Relaxed structures from a DFT study of Cl at the coincidence interface of Rh(111) with O-terminated α-quartz SiO2(0001)

They can include metastable forms and reference structures, such as a clean host or a free molecule. Learned potentials proposed many of the starting structures, and made any amorphous part.

A slab (ClO48Rh91Si20), relaxed in r2SCAN with the first 25 atoms held:
160
Lattice="9.4058 2.3273 0 -6.7184 6.982 0 0 0 39.36" pbc="T T F"
Si 6.759 2.801 15.211
Si -1.368 5.138 15.159
Si 3.538 5.823 15.162
Si 2.086 1.313 15.308
O 3.373 4.377 15.846
O -1.417 3.805 16.044
O 6.399 4.162 15.973
O -1.533 6.417 16.189
O -4.511 6.906 16.183
O 1.36 2.375 16.344
O -0.164 8.589 16.314
O 3.611 6.901 16.414
Rh -2.983 6.443 17.659
Rh 3.714 4.147 17.835
Rh -0.254 1.803 17.93
Rh 5.121 1.808 17.916
Rh 1.062 4.144 17.946
Rh 6.403 4.155 17.924
Rh -0.327 6.392 17.92
Rh 5.032 6.444 17.935
Rh -5.687 6.505 17.917
Rh 1.053 8.769 17.938
Rh 2.431 1.874 18.037
Rh -1.655 4.065 17.965
Rh 2.333 6.461 17.959
O -1.006 1.523 6.526
O 3.76 2.568 6.523
O -4.151 4.904 6.543
O 0.38 6.108 6.498
O 3.199 3.741 7.469
O -4.706 6.049 7.526
O -0.065 7.269 7.521
O -1.516 2.646 7.559
Si 0.858 6.035 8.041
Si -0.59 1.416 8.087
Si 4.126 2.562 8.099
Si -3.804 4.833 8.122
O 2.368 6.276 8.49
O 0.897 1.688 8.587
O 5.585 2.909 8.636
O -2.353 5.139 8.697
O 3.457 1.512 9.124
O 8.157 2.645 9.067
O 0.229 5.001 9.104
O 4.897 6.104 9.116
Si 1.971 1.364 9.743
Si 6.691 2.546 9.748
Si 3.394 5.96 9.691
Si -1.22 4.815 9.791
O 3.217 4.479 10.315
O -4.934 6.852 10.32
O -0.268 8.049 10.334
O -1.296 3.298 10.351
O 3.126 7.011 10.892
O 1.786 2.401 10.976
O 6.606 3.581 10.987
O -1.404 5.823 11.043
Si -5.677 6.043 11.511
Si -2.098 2.581 11.568
Si 2.479 3.738 11.56
Si -0.883 7.245 11.598
O -3.243 3.578 12.082
O 1.358 4.685 12.221
O 2.532 9.229 12.166
O -2.122 8.009 12.3
O 3.556 3.382 12.708
O -4.618 5.714 12.673
O 0.303 7.036 12.678
O -1.087 2.247 12.791
Si -3.704 4.545 13.284
Si -0.313 0.958 13.398
Si 4.353 2.175 13.425
Si 1.047 5.784 13.368
O 5.796 2.666 13.923
O 1.147 1.296 13.987
O -2.454 5.268 13.988
O 2.384 6.271 14.119
O 4.922 5.984 14.359
O 0.096 5.16 14.495
O 8.267 2.675 14.641
O 3.553 1.639 14.726
Rh 5.074 3.373 20.046
Rh 7.769 3.385 20.048
Rh 1.03 5.692 20.044
Rh 1.055 1.027 20.12
Rh 3.756 1.04 20.056
Rh -3.015 3.372 20.06
Rh -0.312 3.372 20.117
Rh 2.404 3.378 20.125
Rh -4.315 5.701 20.072
Rh -1.672 5.695 20.062
Rh 3.726 5.69 20.125
Rh -0.296 8.01 20.13
Rh 2.404 8.038 20.061
Rh -1.639 2.575 22.284
Rh 1.046 2.577 22.291
Rh 3.738 2.572 22.262
Rh 6.426 2.575 22.286
Rh 9.104 2.57 22.261
Rh -2.99 4.915 22.253
Rh -0.309 4.899 22.286
Rh 2.385 4.908 22.29
Rh 5.076 4.901 22.269
Rh -4.327 7.228 22.271
Rh -1.628 7.229 22.3
Rh 1.043 7.223 22.276
Rh 3.732 7.227 22.3
Rh -0.299 1.797 24.478
Rh 2.394 1.799 24.481
Rh 5.074 1.801 24.484
Rh -1.652 4.124 24.473
Rh 1.046 4.128 24.479
Rh 3.736 4.121 24.472
Rh 6.417 4.126 24.473
Rh -5.673 6.455 24.477
Rh -2.989 6.454 24.476
Rh -0.299 6.456 24.485
Rh 2.395 6.458 24.483
Rh 5.076 6.45 24.479
Rh 1.043 8.786 24.479
Rh 1.044 1.031 26.678
Rh 3.736 1.019 26.684
Rh -2.98 3.358 26.68
Rh -0.292 3.357 26.681
Rh 2.385 3.359 26.686
Rh 5.073 3.354 26.677
Rh 7.765 3.355 26.687
Rh -4.332 5.679 26.684
Rh -1.638 5.672 26.675
Rh 1.037 5.687 26.672
Rh 3.728 5.68 26.694
Rh -0.3 8.005 26.703
Rh 2.389 8.01 26.679
Rh -1.664 2.57 28.891
Rh 1.043 2.577 28.856
Rh 3.736 2.578 28.857
Rh 6.417 2.582 28.863
Rh 9.106 2.579 28.853
Rh -2.986 4.908 28.853
Rh -0.299 4.906 28.854
Rh 2.406 4.894 28.89
Rh 5.077 4.901 28.858
Rh -4.328 7.235 28.855
Rh 1.051 7.229 28.857
Rh 3.734 7.232 28.861
Rh -1.642 7.252 28.894
Rh -0.292 1.804 31.01
Rh 2.355 1.784 31.005
Rh -1.638 4.141 31.011
Rh 1.031 4.13 31.011
Rh 3.686 4.148 31.049
Rh -2.988 6.449 31.012
Rh -0.294 6.445 31.014
Rh -5.677 6.456 31.01
Rh 2.381 6.462 31.012
Rh 5.072 6.493 31.007
Rh 1.078 8.768 31.007
Rh 5.078 1.752 31.052
Rh 6.458 4.159 31.051
Cl 5.076 3.353 32.884

A slab (ClO48Rh91Si20), relaxed in r2SCAN with the first 25 atoms held:
160
Lattice="9.4058 2.3273 0 -6.7184 6.982 0 0 0 39.36" pbc="T T F"
Si 6.759 2.801 15.211
Si -1.368 5.138 15.159
Si 3.538 5.823 15.162
Si 2.086 1.313 15.308
O 3.373 4.377 15.846
O -1.417 3.805 16.044
O 6.399 4.162 15.973
O -1.533 6.417 16.189
O -4.511 6.906 16.183
O 1.36 2.375 16.344
O -0.164 8.589 16.314
O 3.611 6.901 16.414
Rh -2.983 6.443 17.659
Rh 3.714 4.147 17.835
Rh -0.254 1.803 17.93
Rh 5.121 1.808 17.916
Rh 1.062 4.144 17.946
Rh 6.403 4.155 17.924
Rh -0.327 6.392 17.92
Rh 5.032 6.444 17.935
Rh -5.687 6.505 17.917
Rh 1.053 8.769 17.938
Rh 2.431 1.874 18.037
Rh -1.655 4.065 17.965
Rh 2.333 6.461 17.959
O -1.007 1.522 6.526
O 3.76 2.567 6.522
O -4.147 4.894 6.541
O 0.38 6.108 6.501
O 3.198 3.739 7.469
O -4.7 6.044 7.519
O -0.064 7.27 7.524
O -1.518 2.644 7.561
Si 0.859 6.036 8.044
Si -0.592 1.414 8.087
Si 4.125 2.56 8.1
Si -3.801 4.829 8.121
O 2.369 6.277 8.492
O 0.896 1.686 8.587
O 5.584 2.908 8.637
O -2.35 5.137 8.697
O 3.455 1.51 9.123
O 8.156 2.641 9.066
O 0.23 5.003 9.107
O 4.898 6.105 9.118
Si 1.969 1.363 9.743
Si 6.691 2.545 9.749
Si 3.395 5.96 9.693
Si -1.219 4.814 9.793
O 3.218 4.478 10.316
O -4.935 6.85 10.319
O -0.269 8.047 10.335
O -1.294 3.298 10.352
O 3.126 7.01 10.894
O 1.786 2.401 10.976
O 6.607 3.579 10.987
O -1.406 5.822 11.044
Si -5.678 6.042 11.512
Si -2.098 2.58 11.569
Si 2.479 3.737 11.561
Si -0.884 7.244 11.599
O -3.243 3.576 12.082
O 1.358 4.685 12.22
O 2.532 9.228 12.166
O -2.123 8.009 12.301
O 3.555 3.382 12.709
O -4.617 5.714 12.673
O 0.302 7.035 12.678
O -1.087 2.246 12.792
Si -3.703 4.544 13.283
Si -0.313 0.957 13.398
Si 4.353 2.175 13.425
Si 1.046 5.783 13.368
O 5.796 2.666 13.923
O 1.147 1.296 13.987
O -2.453 5.268 13.987
O 2.383 6.27 14.119
O 4.922 5.984 14.359
O 0.096 5.159 14.495
O 8.267 2.674 14.642
O 3.553 1.639 14.726
Rh 5.074 3.373 20.045
Rh 7.77 3.384 20.047
Rh 1.03 5.692 20.043
Rh 1.055 1.027 20.119
Rh 3.757 1.04 20.055
Rh -3.014 3.374 20.058
Rh -0.312 3.374 20.116
Rh 2.403 3.379 20.121
Rh -4.314 5.702 20.071
Rh -1.672 5.695 20.06
Rh 3.727 5.69 20.123
Rh -0.295 8.009 20.128
Rh 2.404 8.039 20.059
Rh -1.639 2.572 22.277
Rh 1.047 2.578 22.289
Rh 3.738 2.573 22.259
Rh 6.425 2.576 22.285
Rh 9.105 2.571 22.258
Rh -2.988 4.916 22.252
Rh -0.307 4.899 22.291
Rh 2.388 4.909 22.282
Rh 5.078 4.901 22.266
Rh -4.328 7.228 22.27
Rh -1.629 7.231 22.293
Rh 1.042 7.223 22.275
Rh 3.732 7.227 22.297
Rh -0.296 1.801 24.472
Rh 2.398 1.798 24.476
Rh 5.077 1.798 24.48
Rh -1.649 4.131 24.47
Rh 1.043 4.131 24.477
Rh 3.736 4.122 24.466
Rh 6.419 4.128 24.468
Rh -5.67 6.455 24.474
Rh -2.985 6.454 24.472
Rh -0.299 6.454 24.486
Rh 2.391 6.458 24.476
Rh 5.077 6.454 24.474
Rh 1.044 8.783 24.474
Rh 1.043 1.031 26.673
Rh 3.731 1.027 26.677
Rh -2.982 3.354 26.664
Rh -0.295 3.352 26.685
Rh 2.387 3.359 26.67
Rh 5.075 3.354 26.678
Rh 7.765 3.354 26.677
Rh -4.331 5.68 26.685
Rh -1.635 5.677 26.683
Rh 1.047 5.685 26.68
Rh 3.735 5.681 26.684
Rh -0.292 8.014 26.695
Rh 2.394 8.013 26.67
Rh -1.646 2.583 28.849
Rh 1.054 2.58 28.849
Rh 9.108 2.577 28.844
Rh -1.642 7.234 28.841
Rh 3.744 2.575 28.867
Rh 6.41 2.578 28.873
Rh -2.986 4.916 28.865
Rh -0.296 4.918 28.872
Rh 2.393 4.906 28.851
Rh 5.081 4.907 28.851
Rh -4.317 7.228 28.867
Rh 1.041 7.227 28.87
Rh 3.733 7.234 28.856
Rh -0.296 1.804 30.999
Rh 2.358 1.82 30.994
Rh -1.641 4.098 30.997
Rh 1.053 4.128 31.003
Rh 3.729 4.139 31.005
Rh 6.422 4.14 31.005
Rh 5.071 6.45 31.007
Rh -5.681 6.454 31.002
Rh 2.4 6.459 31.007
Rh 1.077 8.805 30.995
Rh 5.076 1.827 31.055
Rh -3.002 6.445 31.053
Rh -0.274 6.451 31.058
Cl -1.647 7.229 32.925

A slab (ClO48Rh91Si20, net moment 5.2 μB), relaxed in r2SCAN with the first 25 atoms held:
160
Lattice="9.4058 2.3273 0 -6.7184 6.982 0 0 0 39.36" pbc="T T F"
Si 6.759 2.801 15.211
Si -1.368 5.138 15.159
Si 3.538 5.823 15.162
Si 2.086 1.313 15.308
O 3.373 4.377 15.846
O -1.417 3.805 16.044
O 6.399 4.162 15.973
O -1.533 6.417 16.189
O -4.511 6.906 16.183
O 1.36 2.375 16.344
O -0.164 8.589 16.314
O 3.611 6.901 16.414
Rh -2.983 6.443 17.659
Rh 3.714 4.147 17.835
Rh -0.254 1.803 17.93
Rh 5.121 1.808 17.916
Rh 1.062 4.144 17.946
Rh 6.403 4.155 17.924
Rh -0.327 6.392 17.92
Rh 5.032 6.444 17.935
Rh -5.687 6.505 17.917
Rh 1.053 8.769 17.938
Rh 2.431 1.874 18.037
Rh -1.655 4.065 17.965
Rh 2.333 6.461 17.959
O -1.007 1.523 6.525
O 3.759 2.568 6.522
O -4.148 4.896 6.54
O 0.381 6.108 6.5
O 3.198 3.74 7.47
O -4.702 6.045 7.519
O -0.065 7.27 7.523
O -1.518 2.645 7.56
Si 0.859 6.036 8.043
Si -0.591 1.414 8.086
Si 4.125 2.56 8.099
Si -3.802 4.829 8.12
O 2.368 6.278 8.492
O 0.896 1.687 8.587
O 5.584 2.907 8.636
O -2.352 5.136 8.696
O 3.456 1.51 9.122
O 8.156 2.642 9.066
O 0.23 5.002 9.106
O 4.897 6.104 9.116
Si 1.97 1.363 9.743
Si 6.691 2.545 9.748
Si 3.394 5.96 9.692
Si -1.22 4.815 9.791
O 3.217 4.478 10.315
O -4.936 6.85 10.319
O -0.268 8.047 10.334
O -1.295 3.298 10.352
O 3.127 7.009 10.894
O 1.787 2.4 10.976
O 6.607 3.58 10.986
O -1.407 5.823 11.042
Si -5.677 6.042 11.511
Si -2.098 2.58 11.568
Si 2.478 3.737 11.56
Si -0.884 7.244 11.598
O -3.244 3.576 12.082
O 1.358 4.685 12.22
O 2.532 9.228 12.166
O -2.122 8.01 12.3
O 3.555 3.382 12.709
O -4.617 5.715 12.672
O 0.301 7.034 12.678
O -1.087 2.245 12.791
Si -3.703 4.544 13.283
Si -0.313 0.957 13.398
Si 4.353 2.175 13.425
Si 1.046 5.783 13.368
O 5.796 2.666 13.923
O 1.147 1.296 13.987
O -2.452 5.268 13.986
O 2.384 6.27 14.119
O 4.922 5.985 14.36
O 0.097 5.159 14.496
O 8.267 2.674 14.641
O 3.553 1.639 14.726
Rh 5.074 3.372 20.042
Rh 7.77 3.384 20.047
Rh 1.03 5.69 20.044
Rh 1.056 1.028 20.119
Rh 3.757 1.039 20.054
Rh -3.014 3.374 20.06
Rh -0.313 3.374 20.116
Rh 2.403 3.378 20.121
Rh -4.314 5.701 20.069
Rh -1.671 5.694 20.063
Rh 3.727 5.689 20.124
Rh -0.295 8.01 20.129
Rh 2.404 8.039 20.06
Rh -1.641 2.574 22.282
Rh 1.046 2.577 22.29
Rh 3.738 2.572 22.256
Rh 6.424 2.576 22.283
Rh 9.103 2.571 22.255
Rh -2.985 4.915 22.258
Rh -0.306 4.898 22.292
Rh 2.389 4.909 22.282
Rh 5.078 4.903 22.269
Rh -4.326 7.227 22.267
Rh -1.628 7.23 22.293
Rh 1.043 7.223 22.274
Rh 3.733 7.227 22.295
Rh -0.298 1.799 24.465
Rh 2.399 1.798 24.481
Rh 5.075 1.797 24.478
Rh -1.641 4.124 24.484
Rh 1.049 4.128 24.478
Rh 3.736 4.12 24.462
Rh 6.409 4.124 24.472
Rh -5.668 6.457 24.466
Rh -2.982 6.455 24.47
Rh -0.299 6.454 24.486
Rh 2.391 6.455 24.473
Rh 5.078 6.46 24.481
Rh 1.042 8.785 24.476
Rh 1.038 1.037 26.658
Rh 3.73 1.027 26.681
Rh 5.079 3.35 26.674
Rh -2.984 3.351 26.677
Rh -0.3 3.353 26.684
Rh 2.389 3.35 26.68
Rh 7.766 3.352 26.665
Rh -4.328 5.679 26.672
Rh -1.635 5.681 26.683
Rh 1.048 5.684 26.677
Rh 3.734 5.677 26.68
Rh -0.296 8.013 26.701
Rh 2.401 8.016 26.654
Rh -1.647 2.582 28.85
Rh 9.107 2.592 28.837
Rh -2.985 4.911 28.849
Rh 2.396 4.885 28.848
Rh 5.076 4.895 28.841
Rh 1.049 7.241 28.84
Rh 3.737 7.234 28.835
Rh 1.075 2.563 28.885
Rh 3.714 2.551 28.904
Rh 6.396 2.574 28.887
Rh -0.3 4.907 28.856
Rh -4.338 7.274 28.867
Rh -1.661 7.25 28.893
Rh -0.305 1.829 30.974
Rh 1.065 4.112 30.985
Rh 3.745 4.146 30.986
Rh 6.438 4.151 31.002
Rh -3.134 6.392 30.965
Rh -0.164 6.4 31.009
Rh 5.053 6.426 31.008
Rh -5.708 6.453 30.963
Rh 2.409 6.459 31.001
Rh 1.063 8.802 31
Rh 5.082 1.818 31.117
Rh -1.638 4.176 31.064
Rh -1.699 6.63 32.875
Cl 4.723 1.878 33.492

A slab (ClO48Rh91Si20, net moment 8 μB), relaxed in r2SCAN with the first 25 atoms held:
160
Lattice="9.4058 2.3273 0 -6.7184 6.982 0 0 0 39.36" pbc="T T F"
Si 6.759 2.801 15.211
Si -1.368 5.138 15.159
Si 3.538 5.823 15.162
Si 2.086 1.313 15.308
O 3.373 4.377 15.846
O -1.417 3.805 16.044
O 6.399 4.162 15.973
O -1.533 6.417 16.189
O -4.511 6.906 16.183
O 1.36 2.375 16.344
O -0.164 8.589 16.314
O 3.611 6.901 16.414
Rh -2.983 6.443 17.659
Rh 3.714 4.147 17.835
Rh -0.254 1.803 17.93
Rh 5.121 1.808 17.916
Rh 1.062 4.144 17.946
Rh 6.403 4.155 17.924
Rh -0.327 6.392 17.92
Rh 5.032 6.444 17.935
Rh -5.687 6.505 17.917
Rh 1.053 8.769 17.938
Rh 2.431 1.874 18.037
Rh -1.655 4.065 17.965
Rh 2.333 6.461 17.959
Cl -6.124 6.881 6.186
O -0.648 1.052 6.357
O 3.836 2.576 6.388
O -3.565 4.227 6.529
O 0.451 5.802 6.568
O -4.281 5.327 6.856
O 3.274 3.82 7.24
O 0.145 7.156 7.387
Si -0.87 1.44 7.928
O -2.036 2.563 7.862
Si 3.984 2.567 8.002
Si -3.036 3.804 8.073
Si 1.031 5.978 8.071
O 2.579 6.184 8.399
O 0.505 1.922 8.639
O 5.395 2.79 8.696
O -2.202 5.011 8.743
O 7.986 2.541 8.845
O 3.109 1.578 8.899
O 5.108 5.797 9.022
O 0.385 5.133 9.285
Si 3.608 5.859 9.606
Si 1.685 1.501 9.659
Si 6.622 2.513 9.699
Si -1.088 4.859 9.904
O -5.17 6.982 10.216
O 3.278 4.424 10.284
O -0.263 8.054 10.386
O -1.141 3.363 10.507
O 3.354 6.946 10.771
O 6.664 3.625 10.869
O 1.708 2.481 10.952
O -1.426 5.872 11.108
Si -5.636 6.03 11.425
Si 2.467 3.778 11.535
Si -2.032 2.554 11.584
Si -0.898 7.29 11.657
O -3.195 3.515 12.121
O 1.387 4.792 12.174
O 2.539 9.045 12.223
O -2.149 8.067 12.311
O -4.484 5.75 12.515
O 3.498 3.409 12.727
O -1.068 2.11 12.799
O 0.264 7.083 12.759
Si -3.681 4.561 13.241
Si -0.297 0.829 13.408
Si 4.33 2.224 13.439
Si 1.037 5.811 13.38
O 5.784 2.708 13.924
O 1.157 1.214 13.988
O -2.459 5.281 13.997
O 2.356 6.286 14.16
O 4.885 6.046 14.315
O 0.089 5.12 14.474
O 3.55 1.673 14.746
O 8.268 2.607 14.669
Rh 5.075 3.372 20.043
Rh 7.77 3.383 20.049
Rh 1.03 5.691 20.044
Rh 1.056 1.028 20.119
Rh 3.757 1.039 20.054
Rh -3.014 3.373 20.061
Rh -0.313 3.373 20.116
Rh 2.404 3.378 20.121
Rh -4.314 5.701 20.068
Rh -1.672 5.694 20.062
Rh 3.728 5.689 20.124
Rh -0.295 8.009 20.128
Rh 2.404 8.038 20.059
Rh -1.641 2.572 22.282
Rh 1.046 2.577 22.288
Rh 3.737 2.572 22.257
Rh 6.423 2.576 22.284
Rh 9.104 2.571 22.256
Rh -2.986 4.915 22.257
Rh -0.307 4.898 22.29
Rh 2.388 4.909 22.281
Rh 5.078 4.903 22.27
Rh -4.327 7.227 22.267
Rh -1.629 7.23 22.292
Rh 1.042 7.224 22.274
Rh 3.733 7.228 22.296
Rh -0.297 1.798 24.47
Rh 2.397 1.797 24.481
Rh 5.075 1.796 24.478
Rh -1.643 4.125 24.481
Rh 1.046 4.128 24.473
Rh 3.735 4.121 24.461
Rh 6.412 4.126 24.476
Rh -5.671 6.456 24.469
Rh -2.984 6.454 24.47
Rh -0.3 6.453 24.484
Rh 2.391 6.456 24.473
Rh 5.078 6.462 24.481
Rh 1.044 8.783 24.474
Rh 1.046 1.032 26.67
Rh 3.729 1.026 26.681
Rh -2.984 3.349 26.673
Rh -0.297 3.35 26.674
Rh 2.386 3.355 26.669
Rh 5.077 3.352 26.669
Rh 7.769 3.354 26.668
Rh -4.33 5.679 26.676
Rh -1.638 5.682 26.684
Rh 1.046 5.684 26.671
Rh 3.733 5.679 26.681
Rh -0.296 8.012 26.696
Rh 2.397 8.013 26.665
Rh 9.11 2.587 28.849
Rh 2.391 4.889 28.842
Rh 5.078 4.898 28.842
Rh 3.736 7.234 28.844
Rh -1.638 2.59 28.852
Rh 1.076 2.563 28.886
Rh 3.706 2.555 28.885
Rh 6.413 2.581 28.86
Rh -2.987 4.914 28.852
Rh -0.3 4.906 28.851
Rh -1.66 7.239 28.883
Rh 1.045 7.234 28.852
Rh -4.332 7.264 28.89
Rh -0.306 1.813 30.979
Rh 5.064 1.891 31.027
Rh -1.638 4.141 31.018
Rh 1.064 4.119 30.98
Rh 3.747 4.143 30.983
Rh 6.437 4.139 31.011
Rh -5.706 6.441 30.98
Rh -3.085 6.408 31.026
Rh -0.189 6.391 31.034
Rh 5.061 6.442 31.008
Rh 2.405 6.455 31.009
Rh 1.037 8.796 31.02
Rh -1.64 7.216 32.83

A slab (O48Rh92Si20, net moment 7.9 μB), relaxed in r2SCAN with the first 25 atoms held:
160
Lattice="9.4058 2.3273 0 -6.7184 6.982 0 0 0 39.36" pbc="T T F"
Si 6.759 2.801 15.211
Si -1.368 5.138 15.159
Si 3.538 5.823 15.162
Si 2.086 1.313 15.308
O 3.373 4.377 15.846
O -1.417 3.805 16.044
O 6.399 4.162 15.973
O -1.533 6.417 16.189
O -4.511 6.906 16.183
O 1.36 2.375 16.344
O -0.164 8.589 16.314
O 3.611 6.901 16.414
Rh -2.983 6.443 17.659
Rh 3.714 4.147 17.835
Rh -0.254 1.803 17.93
Rh 5.121 1.808 17.916
Rh 1.062 4.144 17.946
Rh 6.403 4.155 17.924
Rh -0.327 6.392 17.92
Rh 5.032 6.444 17.935
Rh -5.687 6.505 17.917
Rh 1.053 8.769 17.938
Rh 2.431 1.874 18.037
Rh -1.655 4.065 17.965
Rh 2.333 6.461 17.959
O -0.386 0.975 6.432
O 3.822 2.582 6.399
O -3.552 4.214 6.518
O 0.433 5.817 6.568
O -4.375 5.252 6.693
O 3.253 3.817 7.263
O 0.117 7.16 7.403
O -2.032 2.537 7.845
Si -0.839 1.428 7.929
Si 3.985 2.57 8.011
Si -3.034 3.777 8.065
Si 1.014 5.982 8.071
O 2.56 6.195 8.402
O 0.533 1.92 8.644
O 5.401 2.802 8.691
O -2.215 4.994 8.735
O 3.131 1.568 8.916
O 7.988 2.551 8.86
O 5.094 5.795 9.001
O 0.373 5.123 9.279
Si 3.598 5.86 9.598
Si 1.707 1.495 9.673
Si 6.619 2.518 9.704
Si -1.099 4.853 9.898
O -5.158 6.975 10.221
O 3.273 4.423 10.278
O -0.272 8.055 10.382
O -1.149 3.356 10.499
O 3.359 6.944 10.769
O 6.652 3.624 10.88
O 1.717 2.476 10.963
O -1.436 5.871 11.098
Si -5.636 6.025 11.428
Si 2.471 3.78 11.537
Si -2.036 2.553 11.586
Si -0.904 7.286 11.652
O -3.196 3.519 12.121
O 1.387 4.79 12.174
O 2.538 9.046 12.219
O -2.152 8.064 12.311
O -4.489 5.748 12.523
O 3.508 3.414 12.725
O -1.066 2.111 12.797
O 0.262 7.077 12.751
Si -3.681 4.56 13.245
Si -0.296 0.829 13.407
Si 4.331 2.224 13.438
Si 1.037 5.81 13.379
O 5.786 2.705 13.923
O 1.157 1.214 13.987
O -2.457 5.282 13.995
O 2.358 6.286 14.156
O 4.887 6.043 14.318
O 0.089 5.122 14.474
O 3.549 1.675 14.744
O 8.268 2.607 14.667
Rh 5.074 3.373 20.045
Rh 7.771 3.383 20.047
Rh 1.03 5.691 20.044
Rh 1.056 1.027 20.119
Rh 3.757 1.04 20.054
Rh -3.014 3.374 20.058
Rh -0.313 3.373 20.117
Rh 2.403 3.378 20.122
Rh -4.314 5.701 20.071
Rh -1.672 5.696 20.061
Rh 3.727 5.69 20.123
Rh -0.295 8.009 20.128
Rh 2.404 8.039 20.059
Rh -1.639 2.572 22.277
Rh 1.047 2.578 22.29
Rh 3.737 2.572 22.26
Rh 6.425 2.576 22.285
Rh 9.105 2.571 22.258
Rh -2.987 4.916 22.253
Rh -0.307 4.899 22.291
Rh 2.388 4.909 22.282
Rh 5.078 4.901 22.266
Rh -4.327 7.228 22.27
Rh -1.629 7.231 22.294
Rh 1.042 7.225 22.275
Rh 3.732 7.227 22.296
Rh -0.297 1.801 24.472
Rh 2.397 1.797 24.478
Rh 5.077 1.798 24.48
Rh -1.649 4.13 24.473
Rh 1.044 4.131 24.477
Rh 3.736 4.122 24.465
Rh 6.418 4.129 24.467
Rh -5.671 6.454 24.472
Rh -2.984 6.454 24.473
Rh -0.299 6.454 24.485
Rh 2.391 6.458 24.476
Rh 5.077 6.454 24.474
Rh 1.044 8.784 24.476
Rh 1.042 1.031 26.669
Rh 3.732 1.026 26.679
Rh -0.295 3.349 26.681
Rh -2.983 3.35 26.663
Rh 2.384 3.362 26.669
Rh 5.075 3.353 26.674
Rh 7.767 3.356 26.672
Rh -4.329 5.68 26.681
Rh -1.636 5.678 26.684
Rh 1.047 5.686 26.676
Rh 3.735 5.681 26.683
Rh -0.293 8.013 26.697
Rh 2.397 8.014 26.669
Rh 2.391 4.907 28.85
Rh -1.642 2.587 28.859
Rh 1.055 2.575 28.859
Rh 3.735 2.573 28.857
Rh 6.418 2.579 28.865
Rh 9.103 2.578 28.854
Rh -2.981 4.908 28.856
Rh -0.298 4.911 28.864
Rh 5.081 4.904 28.851
Rh -4.322 7.233 28.858
Rh -1.641 7.233 28.877
Rh 1.045 7.235 28.861
Rh 3.736 7.235 28.855
Rh -0.296 1.803 31.01
Rh 2.383 1.802 31.018
Rh 5.073 1.902 31.046
Rh -1.638 4.128 31.02
Rh 1.05 4.121 31.013
Rh 3.727 4.138 31.012
Rh 6.429 4.14 31.015
Rh -3.067 6.403 31.043
Rh -0.208 6.414 31.049
Rh 5.071 6.447 31.013
Rh -5.685 6.459 31.012
Rh 2.401 6.459 31.012
Rh 1.049 8.793 31.02
Rh -1.646 7.233 32.865
